Relaxed structures: Mg3Al on amorphous SiO2

The learned potential PET-MAD made the oxide and the electrode by melting and quenching. DFT then relaxed the atoms toward forces of 0.1 eV/Å.

A periodic stack of oxide and electrode (Al14Mg42O68Si34), relaxed in r2SCAN:
158
Lattice="10.5 0 0 0 10.5 0 0 0 26.1095" pbc="T T T"
O 4.223 2.114 0.018
Si 2.417 7.368 0.128
O 1.995 5.798 0.193
O 8.495 3.427 0.321
O 6.598 7.965 0.302
Si 5.15 8.695 0.544
O 8.999 9.143 0.485
Si 2.962 2.66 0.841
O 6.668 1.64 1.106
Si 7.944 8.15 1.192
O 1.927 8.264 1.38
Si 8.058 2.382 1.511
O 8.736 6.756 1.562
O 2.275 1.459 1.66
O 9.205 1.269 1.845
O 3.498 3.775 1.887
O 4.875 8.823 2.132
O 7.434 8.681 2.632
O 0.189 9.56 2.743
O 7.71 3.177 2.908
Si 1.693 8.884 2.875
Si 9.91 0.461 3.099
Si 8.944 6.409 3.121
Si 2.131 1.222 3.259
Si 5.963 8.944 3.318
O 2.573 10.158 3.433
Si 3.703 3.725 3.492
O 9.92 5.157 3.625
O 0.584 1.413 3.696
O 5.273 3.56 3.832
O 2.144 7.653 3.846
O 7.502 6.185 3.87
O 6.127 10.434 3.914
O 2.992 2.357 4.035
O 3.134 5.112 4.068
O 9.79 7.45 4.106
O 8.786 0.217 4.217
Si 6.774 3.203 4.225
O 5.532 7.937 4.468
Si 2.627 6.45 4.839
Si 7.342 0.318 4.934
Si 10.27 6.107 4.971
O 7.007 1.906 5.189
O 7.198 4.225 5.445
Si 7.525 5.823 5.462
O 1.228 6.033 5.598
O 3.743 6.869 5.914
O 9.053 5.916 6.048
Si 5.167 7.733 6.085
O 7.316 9.979 6.28
O 6.476 6.58 6.434
Mg 7.641 2.982 7.099
Mg 8.82 9.772 7.602
Mg 5.68 9.856 7.614
Mg 2.387 0.501 7.761
Al 9.967 1.827 8.05
Mg 7.269 6.774 8.586
Mg 4.706 2.007 8.754
Al 7.355 1.152 9.206
Mg 9.48 4.513 9.245
Mg 1.654 2.805 9.445
Mg 10.172 7.48 9.399
Mg 2.91 8.353 9.387
Mg 0.571 10.36 9.963
Mg 6.79 3.857 10.128
Mg 8.354 9.524 10.567
Al 9.349 1.902 10.663
Mg 5.584 8.82 10.907
Mg 4.758 6.052 11.024
Mg 3.352 0.453 11.19
Mg 3.903 3.368 11.278
Mg 7.871 6.582 11.466
Mg 1.068 5.486 11.603
Mg 6.566 1.315 11.942
Mg 1.302 2.441 12.431
Mg 8.916 3.925 12.442
Mg 2.857 7.982 12.404
Mg 10.334 8.512 12.403
Mg 6.179 4.17 13.37
Al 7.631 9.206 13.425
Mg 4.867 9.844 13.59
Al 4.058 1.979 13.654
Mg 3.219 4.893 13.697
Mg 9.544 1.037 13.773
Mg 5.563 7.044 13.791
Al 1.829 10.363 13.86
Al 8.651 6.379 14.077
Al 0.269 4.142 14.403
Mg 1.057 6.817 14.395
Mg 6.7 1.167 14.864
Al 2.012 2.279 15.259
Al 3.175 8.545 15.265
Mg 9.768 8.862 15.298
Mg 8.284 3.446 15.453
Mg 4.803 3.593 15.947
Al 6.806 5.685 15.961
Mg 6.666 8.696 16.073
Mg 4.14 0.521 16.218
Al 2.057 4.853 16.291
Mg 9.659 5.867 16.639
Mg 4.305 6.475 16.702
Mg 1.263 0.02 16.823
Mg 8.872 0.725 16.866
Al 0.255 3.069 17.09
Al 1.627 7.469 17.103
Mg 9.894 8.506 18.297
Mg 1.066 5.348 18.9
O 3.465 9.662 19.841
O 3.474 2.002 20.001
O 4.789 4.506 19.989
O 8.006 0.353 20.138
O 5.115 7.275 20.125
O 10.021 9.051 20.342
O 5.96 2.217 20.54
Si 3.086 0.562 20.638
Si 4.646 8.786 20.573
O 5.761 9.986 20.641
Si 4.552 3.036 20.678
O 1.476 0.47 20.809
Si 6.643 0.825 20.921
Si 5.06 5.829 20.933
Si 8.701 9.758 21.109
Si 0.529 9.856 21.446
O 7.671 8.709 21.787
O 6.392 5.446 21.853
O 3.803 5.865 21.979
O 3.832 0.554 22.114
O 4.12 8.513 22.092
O 9.713 0.002 22.172
O 4.056 3.317 22.215
O 7.243 1.022 22.433
O 1.277 8.909 22.502
Si 3.774 4.673 23.089
Si 4.226 9.789 23.08
Si 7.028 8.6 23.303
Si 6.448 5.609 23.507
O 6.348 7.207 23.647
O 5.792 9.67 23.576
O 8.607 2.884 23.81
Si 7.646 1.586 23.894
O 2.375 4.701 23.892
O 5.079 4.908 24.064
Si 1.561 9.139 24.089
O 8.387 8.707 24.167
O 3.046 9.823 24.207
O 7.741 5.151 24.395
O 6.235 1.833 24.645
O 0.301 9.913 24.763
O 8.466 0.625 24.905
Si 8.83 4.043 24.935
O 1.657 7.743 24.855
O 10.36 4.638 24.95
Si 9.222 9.727 25.099
Si 1.476 4.642 25.256
Si 5.603 1.302 26.039
O 1.835 3.24 25.965
O 4.003 7.727 26.039
O 5.248 10.218 26.1

A periodic stack of oxide and electrode (Al14Mg42O68Si34), relaxed in r2SCAN:
158
Lattice="10.5 0 0 0 10.5 0 0 0 26.9941" pbc="T T T"
O 3.725 0.367 0.13
O 2.699 3.839 0.613
O 10.313 7.904 0.745
O 5.46 9.093 0.983
Si 0.709 6.616 1.148
Si 6.724 8.131 1.184
O 10.235 5.338 1.434
O 8.028 9.044 1.398
Si 4.33 10.147 1.427
O 10.2 10.394 1.703
Si 9.581 8.91 1.794
O 1.702 1.664 1.917
O 3.116 9.273 2.042
O 9.815 2.616 2.122
Si 2.396 3.143 2.066
O 4.988 0.794 2.344
Si 0.197 1.255 2.411
O 1.613 7.123 2.416
Si 10.253 4.142 2.534
O 6.464 7.168 2.476
O 3.74 3.001 2.918
O 1.335 4.034 2.928
Si 2.737 8.091 3.077
O 9.728 8.205 3.246
O 3.967 7.048 3.319
Si 4.566 1.76 3.571
O 9.252 4.644 3.664
Si 5.448 7.535 3.694
O 0.151 0.893 3.995
O 5.442 9.136 4.059
O 5.82 2.432 4.328
O 3.63 0.868 4.55
O 2.443 8.894 4.473
Si 9.258 8.182 4.797
O 7.838 8.901 4.871
Si 8.791 5.033 5.144
O 5.947 7.146 5.215
O 7.174 4.724 5.309
O 9.16 6.632 5.353
Si 2.968 10.157 5.398
Si 0.121 0.3 5.502
Si 6.339 8.906 5.499
O 10.22 9.22 5.6
Si 6.211 3.265 5.716
O 1.632 0.343 6.101
O 9.527 3.994 6.15
O 7.443 2.331 6.294
O 9.771 1.283 6.43
Mg 6.125 5.883 6.722
Si 8.94 2.612 6.84
O 3.733 9.804 6.758
Mg 5.439 9.874 7.715
Mg 4.544 3.727 8.069
Mg 2.506 0.156 8.216
O 8.945 2.815 8.424
Mg 2.054 5.485 8.633
Mg 9.788 6.526 9.025
Mg 7.313 3.079 9.489
Mg 10.427 3.37 9.635
Mg 6.751 6.503 9.59
Al 4.898 1.385 9.795
Mg 0.072 0.365 10.245
Mg 1.652 8.288 10.418
Mg 4.907 9.033 10.512
Mg 3.005 3.377 10.827
Mg 3.992 6.233 10.923
Mg 8.786 8.363 11.237
Mg 2.815 0.509 11.682
Mg 8.56 5.118 11.779
Mg 8.546 1.91 12.096
Mg 5.868 3.891 12.083
Mg 1.248 5.611 12.339
Mg 5.666 0.613 12.476
Mg 0.833 2.475 12.684
Mg 6.315 7.277 12.851
Mg 0.384 9.683 13.07
Mg 3.37 8.558 13.295
Al 3.964 5.581 13.634
Mg 9.526 6.995 13.928
Mg 7.954 9.793 13.998
Mg 4.032 2.639 14.139
Al 9.325 4.077 14.262
Mg 6.99 2.078 14.562
Al 2.184 0.528 14.757
Mg 6.683 5.046 14.852
Mg 9.87 1.395 15.116
Mg 1.489 3.966 15.184
Al 5.068 10.486 15.326
Mg 1.853 6.899 15.404
Mg 4.859 7.504 15.489
Al 7.554 7.699 15.776
Mg 10.302 9.142 16.025
Al 4.062 4.813 16.169
Al 8.142 3.325 16.75
Mg 9.651 5.741 16.69
Al 2.869 9.316 16.662
Al 2.939 2.12 16.831
Mg 7.67 0.24 16.857
Al 5.593 2.736 16.877
Mg 0.157 2.659 17.653
Mg 6.489 5.683 17.776
Mg 1.968 4.994 17.908
Al 5.999 8.516 17.859
Al 3.716 7.125 18.028
Al 8.598 8.027 18.151
Mg 4.837 0.467 18.421
Mg 0.946 7.803 18.407
O 0.207 2.879 19.734
O 4.96 0.79 20.645
O 2.507 1.947 20.638
O 6.224 5.525 20.631
O 0.397 0.358 20.944
Si 0.922 1.879 20.887
O 8.647 4.101 20.877
Si 10.246 3.97 20.961
O 0.263 8.092 21.016
Si 3.981 2.039 21.242
O 4.641 3.482 21.171
O 0.362 5.438 21.326
Si 7.643 5.241 21.446
O 8.535 6.565 21.685
Si 10.146 6.804 21.846
Si 5.371 4.753 21.851
Si 0.326 9.518 21.857
O 0.413 2.924 22.046
Si 5.014 0.141 22.206
O 4.262 9.225 22.362
O 4.029 1.372 22.733
O 6.788 4.544 22.686
O 9.441 9.481 22.729
O 4.29 5.462 22.791
O 1.653 9.467 22.782
O 6.409 0.204 23.01
O 10.342 7.205 23.437
Si 3.043 8.969 23.439
O 2.992 7.414 23.857
Si 9.388 8.428 24.008
O 0.116 1.414 24.118
Si 4.031 6.218 24.211
O 8.003 7.685 24.381
Si 6.539 0.31 24.653
O 5.446 6.857 24.688
O 3.384 9.828 24.749
O 8.028 0.859 25.032
Si 9.639 0.594 25.192
O 5.273 1.183 25.188
O 9.838 9.457 25.202
O 2.554 1.731 25.298
Si 0.992 2.146 25.35
O 3.38 5.177 25.281
Si 6.649 7.761 25.281
O 6.288 9.336 25.262
Si 3.75 0.676 25.566
O 1.08 3.766 25.553
Si 2.195 4.717 26.321
O 10.446 1.38 26.42
O 6.905 7.281 26.805
O 1.6 6.127 26.871

A periodic stack of oxide and electrode (Al14Mg42O68Si34), relaxed in r2SCAN:
158
Lattice="10.5 0 0 0 10.5 0 0 0 27.311" pbc="T T T"
Si 2.805 5.294 0.242
Si 1.369 9.512 0.426
O 0.419 2.053 0.451
O 1.257 5.442 0.744
Si 0.133 6.617 0.68
O 0.836 8.054 0.8
O 6.247 8.512 1.149
O 3.666 4.436 1.334
Si 3.789 2.803 1.399
O 1.313 10.456 1.741
Si 1.021 1.553 1.886
O 9.528 6.606 1.856
O 2.432 2.29 2.119
O 5.045 2.206 2.219
O 6.922 0.32 2.43
Si 6.63 9.207 2.547
O 10.469 1.858 3.08
O 8.01 8.48 3.103
Si 6.13 1.522 3.209
Si 9.136 7.302 3.257
O 5.231 9.073 3.401
O 7.034 2.754 3.78
O 0.068 7.649 4.028
O 8.499 6.126 4.157
O 10.262 4.077 4.521
O 3.053 0.28 4.551
O 5.547 0.772 4.552
Si 10.309 2.438 4.594
Si 4.511 9.996 4.558
O 3.654 2.785 4.879
O 4.713 5.235 5.137
Si 9.287 5.19 5.202
O 2.142 6.03 5.163
O 8.883 2.021 5.345
Si 7.516 2.976 5.331
Si 0.892 7.101 5.334
O 1.124 1.943 5.39
Si 2.712 1.581 5.51
Si 4.65 3.699 5.753
O 4.288 8.953 5.76
O 8.099 4.38 5.919
O 6.06 2.99 6.14
Si 3.462 5.759 6.078
O 10.232 6.184 6.148
O 1.573 8.337 6.098
Si 3.055 8.634 6.86
O 3.595 4.311 6.968
O 3.106 1.491 7.076
O 3.588 6.982 7.139
Mg 3.12 3.077 8.519
Mg 3.165 0.106 8.578
Mg 10.012 6.198 8.573
Al 7.186 6.682 8.904
Mg 4.356 7.117 9.099
Mg 6.497 9.465 9.306
Mg 5.63 4.686 10.32
Al 1.576 1.766 10.444
Mg 1.545 7.913 10.356
Mg 5.389 1.612 10.556
Mg 8.921 8.176 10.714
Mg 0.901 4.697 10.81
Mg 9.205 2.329 10.911
Al 8.378 5.32 10.975
Mg 4.264 9.357 11.306
Al 6.266 7.35 11.415
Mg 3.47 3.423 11.926
Mg 3.599 6.457 11.999
Mg 0.207 10.245 11.999
Mg 7.412 10.358 12.072
Al 7.035 3.316 12.397
Al 2.897 0.767 12.657
Mg 0.077 7.02 12.758
Al 0.868 2.499 12.853
Mg 9.473 4.333 13.311
Al 7.849 6.614 13.292
Mg 2.326 8.693 13.45
Mg 5.458 1.423 13.611
Al 8.935 1.518 13.882
Mg 5.756 8.654 13.93
Mg 5.081 4.696 14.135
Mg 1.871 5.167 14.094
Mg 9.084 9.113 14.267
Al 2.907 2.617 14.74
Al 1.004 0.472 14.861
Mg 7.553 3.617 15.507
Mg 3.712 7.151 15.525
Mg 9.635 6.034 15.624
Al 6.743 6.583 15.638
Mg 3.808 10.338 15.569
Mg 0.154 3.065 15.683
Mg 7.004 0.291 15.844
Mg 0.887 8.298 15.967
Al 5.075 2.389 16.231
Al 8.478 8.339 16.91
Mg 1.814 5.353 17.099
Mg 4.95 5.083 17.181
Mg 9.852 0.438 17.368
Mg 2.222 1.79 17.364
Mg 5.639 8.423 17.397
Mg 7.802 5.844 18.219
Mg 2.737 9.037 18.186
Mg 6.81 3.027 18.527
Mg 10.024 3.651 18.527
Mg 4.913 0.642 18.665
Mg 10.495 7.305 18.742
O 6.053 1.791 19.866
Si 9.538 0.94 20.09
O 10.214 2.575 20.395
O 0.414 7.594 20.942
O 0.128 10.388 20.857
O 8.242 1.017 21.151
O 0.881 4.827 21.247
Si 6.636 1.24 21.263
O 5.833 10.326 21.525
Si 0.078 3.447 21.708
Si 0.159 9.07 21.768
Si 0.901 6.315 21.917
O 9.186 8.91 22.396
O 2.358 6.722 22.502
O 6.307 2.171 22.59
O 9.284 3.971 22.575
O 0.957 2.55 22.745
O 4.073 8.715 22.791
O 1.39 9.098 22.846
Si 5.396 9.63 22.925
O 10.333 6.293 23.136
Si 2.646 8.134 23.281
O 6.683 8.741 23.395
Si 8.256 9.043 23.694
Si 9.667 4.972 23.811
O 5.054 0.345 23.965
Si 5.697 1.851 24.063
O 8.38 0.03 24.317
Si 0.88 2.719 24.363
O 4.67 2.979 24.609
O 0.352 4.233 24.652
O 8.423 5.427 24.729
O 8.834 8.029 24.793
O 2.67 7.902 24.89
O 2.272 2.319 25.037
O 10.337 1.746 25.091
O 6.777 1.794 25.27
Si 7.686 0.543 25.697
Si 3.52 3.039 25.745
Si 8.555 6.739 25.693
O 4.994 8.249 26.047
O 3.026 4.534 26.129
Si 3.434 8.06 26.316
O 6.956 9.771 26.329
Si 10.256 1.155 26.584
O 9.848 6.462 26.603
O 7.24 7.052 26.564
O 0.43 10.184 26.606
O 8.68 1.04 26.861
Si 6.369 8.389 26.864
O 2.856 9.342 27.124
O 3.903 2.302 27.151
O 3.325 6.789 27.304

A periodic stack of oxide and electrode (Al14Mg42O68Si34), relaxed in r2SCAN:
158
Lattice="10.5 0 0 0 10.5 0 0 0 26.55" pbc="T T T"
O 3.758 8.877 0.054
Si 7.623 4.227 0.269
O 6.281 5.114 0.342
O 0.258 3.019 0.734
Si 4.775 5.516 0.747
O 8.302 8.957 0.823
O 8.926 4.976 0.866
O 2.804 2.332 1.037
O 7.449 2.878 1.151
O 0.961 5.485 1.379
Si 10.289 4.372 1.488
O 4.767 6.947 1.511
Si 3.756 8.211 1.55
O 4.191 4.429 1.782
O 2.274 7.705 1.948
O 5.196 2 2.078
Si 3.846 2.896 2.13
O 10.153 7.595 2.246
Si 9.202 8.892 2.156
O 10.13 10.214 2.244
Si 1.044 6.77 2.369
Si 6.687 2.453 2.503
O 4.227 9.281 2.665
O 10.061 4.137 3.089
O 7.52 1.28 3.263
O 1.039 1.63 3.352
O 8.204 8.964 3.442
Si 0.264 0.249 3.623
O 3.273 2.856 3.641
O 6.568 3.699 3.569
O 7.673 6.441 3.849
O 1.166 6.1 3.86
Si 4.605 9.422 4.234
O 1.217 9.653 4.298
Si 0.323 4.792 4.372
Si 7.365 7.967 4.36
Si 1.999 2.318 4.474
O 5.854 8.419 4.531
O 4.996 0.454 4.588
O 9.627 0.531 4.747
Si 8.202 1.216 4.75
O 1.237 3.647 5.074
Si 6.868 3.56 5.163
O 8.277 2.747 5.289
Si 8.213 5.981 5.336
O 3.442 9.088 5.286
O 9.694 5.37 5.409
O 2.345 1.163 5.58
Si 2.075 9.942 5.71
O 7.225 0.451 5.814
O 5.704 2.665 5.841
Si 5.682 1.032 5.936
O 7.098 4.968 5.917
O 8.029 7.567 5.892
O 5.112 0.646 7.379
Mg 1.119 8.748 7.903
Mg 8.42 8.155 7.958
Mg 3.912 1.751 8.513
Mg 6.482 0.119 8.772
Mg 10.119 5.685 8.814
Mg 2.469 4.48 9.049
Al 0.079 2.746 9.729
Al 7.306 6.208 9.704
Mg 4.582 6.788 9.719
Mg 9.827 10.156 10.049
Mg 5.67 3.826 10.268
Al 8.125 1.787 10.443
Mg 1.69 7.26 10.436
Mg 3.487 9.788 10.531
Al 8.659 4.378 10.873
Mg 6.616 8.65 10.967
Mg 2.601 2.234 11.203
Al 0.7 4.714 11.444
Mg 5.593 1.03 11.566
Mg 9.326 7.274 11.583
Al 3.29 5.195 11.809
Al 3.733 7.755 12.379
Mg 1.137 9.53 12.373
Mg 10.43 1.869 12.457
Mg 6.265 5.996 12.451
Mg 7.528 2.975 12.839
Mg 8.325 10.358 12.791
Al 4.708 3.37 13.043
Al 1.192 6.753 13.271
Mg 3.329 0.738 13.565
Al 9.429 4.923 13.597
Mg 5.628 9.236 13.708
Mg 1.695 3.725 13.949
Mg 8.248 7.458 14.313
Al 6.197 1.484 14.656
Mg 3.796 5.747 14.679
Mg 2.738 8.581 15.034
Mg 10.332 9.506 14.999
Mg 6.753 4.653 15.079
Mg 9.162 2.227 15.177
Al 4.189 2.864 15.606
Al 7.59 9.986 15.592
Mg 0.461 6.155 15.913
Mg 1.603 1.242 15.97
Mg 5.793 7.679 16.196
Mg 4.527 0.081 16.387
Al 2.113 3.985 16.663
Mg 8.895 7.99 17.274
Mg 6.87 2.536 17.468
Mg 9.46 0.565 17.639
Mg 4.841 5.091 17.592
Mg 3.715 8.259 18.294
Mg 6.662 9.912 18.348
O 6.358 4.182 18.588
Mg 1.796 5.737 18.919
Mg 2.489 1.093 18.952
Mg 0.784 8.839 19.111
Si 3.583 3.518 19.55
Si 6.337 4.178 20.206
O 2.077 4.11 20.268
O 1.352 1.49 20.49
O 7.408 3.023 20.656
O 4.803 3.86 20.669
O 10.056 3.454 20.854
O 6.76 5.592 20.932
Si 1.125 2.966 21.026
O 0.228 9.24 21.138
O 9.113 1.036 21.282
O 8.86 7.118 21.321
Si 8.769 2.628 21.41
Si 7.554 6.43 22.05
Si 10.042 0.011 22.091
Si 9.874 8.11 22.071
O 1.463 3.03 22.614
O 6.717 7.649 22.749
O 9.099 9.349 22.805
O 8.56 2.895 22.987
O 0.291 7.307 23.124
O 8.08 5.485 23.243
O 0.393 0.619 23.335
O 2.428 5.17 23.655
Si 1.366 3.97 23.894
Si 8.745 4.184 23.935
Si 6.336 8.453 24.101
O 4.987 9.425 24.056
O 10.328 4.44 24.151
O 3.277 7.511 24.303
Si 0.448 7.668 24.716
O 1.17 9.115 24.837
O 7.435 9.331 24.843
Si 0.512 0.088 24.887
Si 2.742 6.121 24.91
Si 4.301 8.408 25.151
O 1.923 3.367 25.283
O 7.955 3.856 25.291
O 5.678 7.485 25.262
O 9.486 7.787 25.388
O 1.286 6.551 25.509
O 9.57 10.465 25.599
Si 8.681 9.137 25.81
O 1.387 0.988 25.871
O 3.752 5.561 26.031
Si 1.585 2.433 26.547

A periodic stack of oxide and electrode (Al14Mg42O68Si34), relaxed in r2SCAN:
158
Lattice="10.5 0 0 0 10.5 0 0 0 26.9419" pbc="T T T"
O 6.446 3.914 0.086
Si 1.338 5.456 0.174
O 1.978 1.192 0.457
Si 1.026 2.529 0.623
O 8.076 9.175 0.648
O 5.274 7.397 0.701
O 1.531 4.026 0.934
O 1.5 9.123 0.92
O 0.845 6.57 1.252
Si 6.291 4.496 1.578
O 4.762 5.062 1.714
O 10.439 2.231 1.806
O 7.455 5.625 1.934
Si 4.566 6.658 1.948
Si 1.606 7.838 1.914
O 3.097 7.285 2.151
Si 8.14 9.636 2.171
O 7.175 0.467 2.296
O 9.669 9.994 2.586
O 6.754 3.581 2.871
O 9.364 4.227 3.233
O 7.609 8.473 3.203
Si 10.161 2.85 3.282
Si 7.833 4.802 3.347
O 5.352 6.936 3.329
O 5.285 9.513 3.331
O 0.979 8.325 3.357
Si 6.095 0.414 3.495
Si 0.267 9.731 3.741
O 4.951 1.484 3.892
Si 6.124 8.227 3.857
O 1.424 0.379 3.957
O 1.111 2.987 4.044
O 9.338 1.779 4.225
O 7.567 5.526 4.71
O 7.027 0.26 4.842
Si 1.602 1.714 4.912
O 9.918 9.842 5.203
Si 4.48 1.267 5.454
O 6.082 8.117 5.505
Si 9.601 0.956 5.596
O 3.038 1.969 5.573
O 4.378 10.197 5.866
O 0.549 1.481 6.179
Mg 6.88 6.321 6.272
Si 6.903 0.75 6.386
O 5.697 1.856 6.403
O 8.44 1.192 6.691
Si 5.148 8.975 6.765
Mg 10.093 8.483 7.204
O 6.501 9.998 7.356
Mg 3.135 5.156 8.222
Mg 2.591 8.254 8.394
Mg 1.231 0.712 8.49
Al 8.188 6.92 8.689
Al 0.416 6.194 8.794
Mg 6.004 4.716 8.959
Mg 7.438 9.749 9.289
Mg 5.239 7.474 9.885
Mg 3.972 0.052 10.014
Mg 0.997 3.521 9.98
Al 9.391 1.541 10.114
Mg 10.427 8.958 10.147
Mg 8.835 4.605 10.249
Al 3.543 2.633 10.864
Mg 6.446 1.974 11.121
Mg 3.327 5.412 11.18
Al 0.597 6.229 11.376
Mg 8.165 7.559 11.353
Al 1.223 0.804 11.479
Mg 2.607 8.48 11.592
Mg 6.469 5.165 11.905
Mg 5.871 9.451 12.083
Mg 8.683 10.45 12.267
Mg 9.173 2.778 12.684
Al 1.647 3.267 12.782
Mg 3.638 0.689 12.962
Al 4.569 7.039 13.046
Al 9.264 5.622 13.123
Mg 10.484 8.337 13.268
Mg 4.555 3.601 13.399
Mg 1.872 5.916 13.935
Al 7.146 7.156 13.941
Mg 6.441 1.178 14.036
Mg 0.663 0.914 14.362
Mg 2.547 8.677 14.529
Mg 7.297 4.246 14.656
Al 5.305 9.067 14.825
Al 10.44 3.897 15.028
Mg 8.37 9.516 15.1
Al 2.613 3.398 15.351
Mg 4.609 5.7 15.573
Mg 9.681 6.716 15.778
Mg 3.406 0.629 15.947
Mg 8.581 1.864 15.919
Mg 5.316 2.817 16.286
Al 6.726 7.536 16.55
Mg 0.79 9.442 16.891
Mg 0.922 2.152 17.182
Mg 6.153 10.405 17.215
Mg 3.941 8.133 17.258
Mg 1.802 5.423 17.381
Mg 7.556 4.952 17.631
Mg 8.751 8.628 18.173
Mg 3.099 10.478 18.853
O 7.74 4.207 19.326
Si 0.768 3.544 19.479
O 1.647 5.125 19.643
O 1.755 2.279 20.116
O 10.027 3.591 20.575
Si 8.485 4.2 20.706
O 2.676 10.353 20.997
Si 2.111 5.875 21.069
O 2.688 7.471 21.091
O 8.713 5.727 21.27
O 9.796 8.093 21.328
Si 1.768 1.286 21.391
O 0.301 0.541 21.532
O 3.172 4.795 21.682
O 7.615 3.407 21.87
Si 2.551 8.903 21.911
O 0.789 5.957 21.972
Si 10.241 9.54 22.011
Si 9.801 6.593 22.058
O 2.49 2.241 22.547
O 5.011 3.063 22.619
O 1.122 9.001 22.7
O 8.838 9.881 22.709
Si 3.473 3.593 22.753
Si 6.6 2.836 22.985
O 3.569 9.136 23.148
O 6.954 1.237 23.206
O 9.473 6.513 23.646
Si 8.227 0.418 23.773
O 9.453 1.43 24.156
O 3.219 4.383 24.183
O 6.813 3.532 24.428
O 2.64 7.127 24.431
Si 3.109 8.694 24.659
Si 3.379 5.774 25.017
O 7.939 10.05 25.114
O 4.946 6.154 25.222
Si 9.505 6.227 25.24
O 2.057 9.716 25.39
O 6.885 7.79 25.639
O 4.418 8.713 25.594
Si 9.714 1.654 25.733
O 8.392 5.132 25.693
Si 7.539 3.758 25.846
O 0.376 5.577 25.821
O 9.384 7.736 25.861
Si 5.382 7.492 26.043
O 0.393 2.696 26.071
Si 8.119 8.731 26.051
O 8.373 2.406 26.272
O 10.3 0.24 26.391
O 2.827 5.688 26.535
Si 1.357 10.298 26.754

A periodic stack of oxide and electrode (Al14Mg42O68Si34), relaxed in r2SCAN:
158
Lattice="10.5 0 0 0 10.5 0 0 0 25.0459" pbc="T T T"
Si 6.47 5.103 0.397
O 8.902 2.881 0.493
Si 3.713 6.194 0.525
O 5.278 9.878 0.733
Si 3.987 0.378 0.924
O 2.921 4.799 0.866
O 5.249 5.983 0.92
Si 0.211 7.33 0.94
O 7.853 10.052 0.903
O 9.085 7.379 0.982
O 0.59 5.757 1.074
O 0.845 3.056 1.32
O 2.692 9.986 1.289
O 3.203 7.399 1.438
O 7.614 5.129 1.547
Si 1.499 4.536 1.6
Si 9.844 2.537 1.758
O 4.128 1.474 2.126
Si 8.289 6.492 2.083
O 0.909 8.236 2.119
Si 2.491 8.643 2.148
O 9.679 0.95 2.185
Si 8.2 0.21 2.348
O 7.247 1.477 2.669
O 7.101 7.34 2.76
O 9.378 3.474 2.991
O 1.615 4.562 3.231
O 9.46 6.241 3.161
O 5.579 3.325 3.445
Si 4.392 2.163 3.578
O 3.222 8.946 3.591
O 7.907 9.654 3.576
Si 6.7 2.225 3.994
O 3.36 6.46 4.074
Si 7.221 8.242 4.094
O 3.007 2.604 4.299
O 5.431 1.266 4.561
Si 9.356 3.484 4.608
Si 1.789 3.644 4.555
Si 4.02 7.912 4.583
O 5.634 8.227 4.639
Si 9.553 6.457 4.752
O 7.958 2.66 4.943
O 0.377 2.934 4.988
O 0.62 6.86 5.096
O 8.351 7.535 5.093
O 9.238 4.951 5.306
Si 2.192 6.413 5.26
O 2.135 4.801 5.729
O 3.081 7.658 6.025
Mg 5.292 0.197 7.209
Mg 2.236 4.469 7.872
Mg 3.58 8.096 8.08
Mg 7.102 2.573 8.201
Mg 5.719 5.531 8.254
Mg 2.196 0.393 8.468
Mg 8.823 4.952 8.663
Al 6.326 8.355 8.792
Al 7.906 10.468 8.79
Mg 4.235 2.574 8.987
Mg 9.3 8.046 9.12
Al 0.784 5.691 9.994
Al 1.305 8.457 9.996
Al 5.505 0.156 10.081
Al 10.301 0.175 10.208
Mg 1.323 2.707 10.35
Mg 3.525 5.217 10.43
Al 7.38 6.584 10.466
Mg 6.308 4.125 10.783
Mg 7.776 1.554 11.084
Mg 4.976 7.943 11.314
Mg 2.917 10.342 11.295
Mg 9.221 4.191 11.44
Mg 7.951 9.119 11.706
Mg 4.184 2.579 12.016
Mg 9.925 6.948 11.959
Al 2.361 7.194 12.059
Mg 10.19 1.833 12.697
Mg 5.589 0.03 12.773
Mg 1.66 4.263 13.012
Mg 0.469 9.515 13
Mg 4.65 5.494 13.144
Al 7.385 6.121 13.086
Mg 6.907 3.02 13.524
Al 2.374 1.3 13.671
Mg 3.268 9.03 14.16
Mg 8.245 0.22 14.366
Mg 9.412 4.632 14.44
Al 8.884 7.935 14.411
Mg 1.065 6.974 14.599
Mg 6.081 8.196 14.658
Mg 3.821 3.318 15.173
Mg 5.329 0.723 15.351
Mg 0.316 2.067 15.531
Mg 6.472 5.225 15.561
Al 3.625 6.188 15.665
Al 1.362 4.619 15.947
Al 2.672 0.8 16.249
Mg 0.458 9.463 16.162
Mg 7.718 2.558 16.333
Mg 9.34 6.478 16.843
Mg 3.743 8.909 17.137
Mg 7.235 9.711 17.4
Mg 5.655 6.83 17.831
Mg 1.759 6.614 17.931
Mg 5.13 1.416 18.126
O 6.964 0.817 18.747
O 9.331 1.718 19.466
O 1.752 1.792 19.664
O 6.272 6.927 19.826
Si 6.865 8.546 19.761
Si 7.782 1.457 19.965
O 4.478 2.35 19.989
O 1.468 5.821 20.111
Si 0.213 1.937 20.262
O 7.039 2.885 20.301
Si 2.995 2.074 20.689
O 0.129 3.481 20.836
O 5.846 9.467 20.831
Si 5.6 3.196 20.932
O 5.305 4.779 20.896
O 8.005 8.554 21.066
Si 1.356 4.473 21.156
Si 6.201 6.096 21.224
O 2.659 3.53 21.34
O 7.756 0.668 21.414
O 0.238 0.789 21.383
Si 1.608 6.805 21.48
O 3.115 7.324 21.524
O 7.666 5.586 21.703
O 3.247 0.931 21.795
Si 7.13 9.708 21.838
O 0.636 8.022 21.859
O 5.525 7.065 22.344
O 1.296 5.49 22.432
O 5.376 2.665 22.456
Si 4.071 7.616 22.797
Si 0.155 0.537 22.955
Si 8.383 5.775 23.147
Si 3.141 0.144 23.21
O 7.78 2.909 23.179
O 9.055 7.209 23.205
Si 10.254 8.24 23.218
O 3.89 9.197 23.166
O 9.688 9.769 23.258
O 1.567 0.011 23.515
O 6.853 9.537 23.451
O 10.255 1.969 23.585
O 9.493 4.642 23.567
Si 6.312 2.637 23.779
Si 9.17 3.1 23.96
O 3.593 6.675 24.031
O 7.165 5.804 24.187
O 3.718 1 24.479
O 0.654 7.924 24.541
O 6.416 1.279 24.579
O 5.883 3.698 24.92
Si 6.621 10.233 24.905
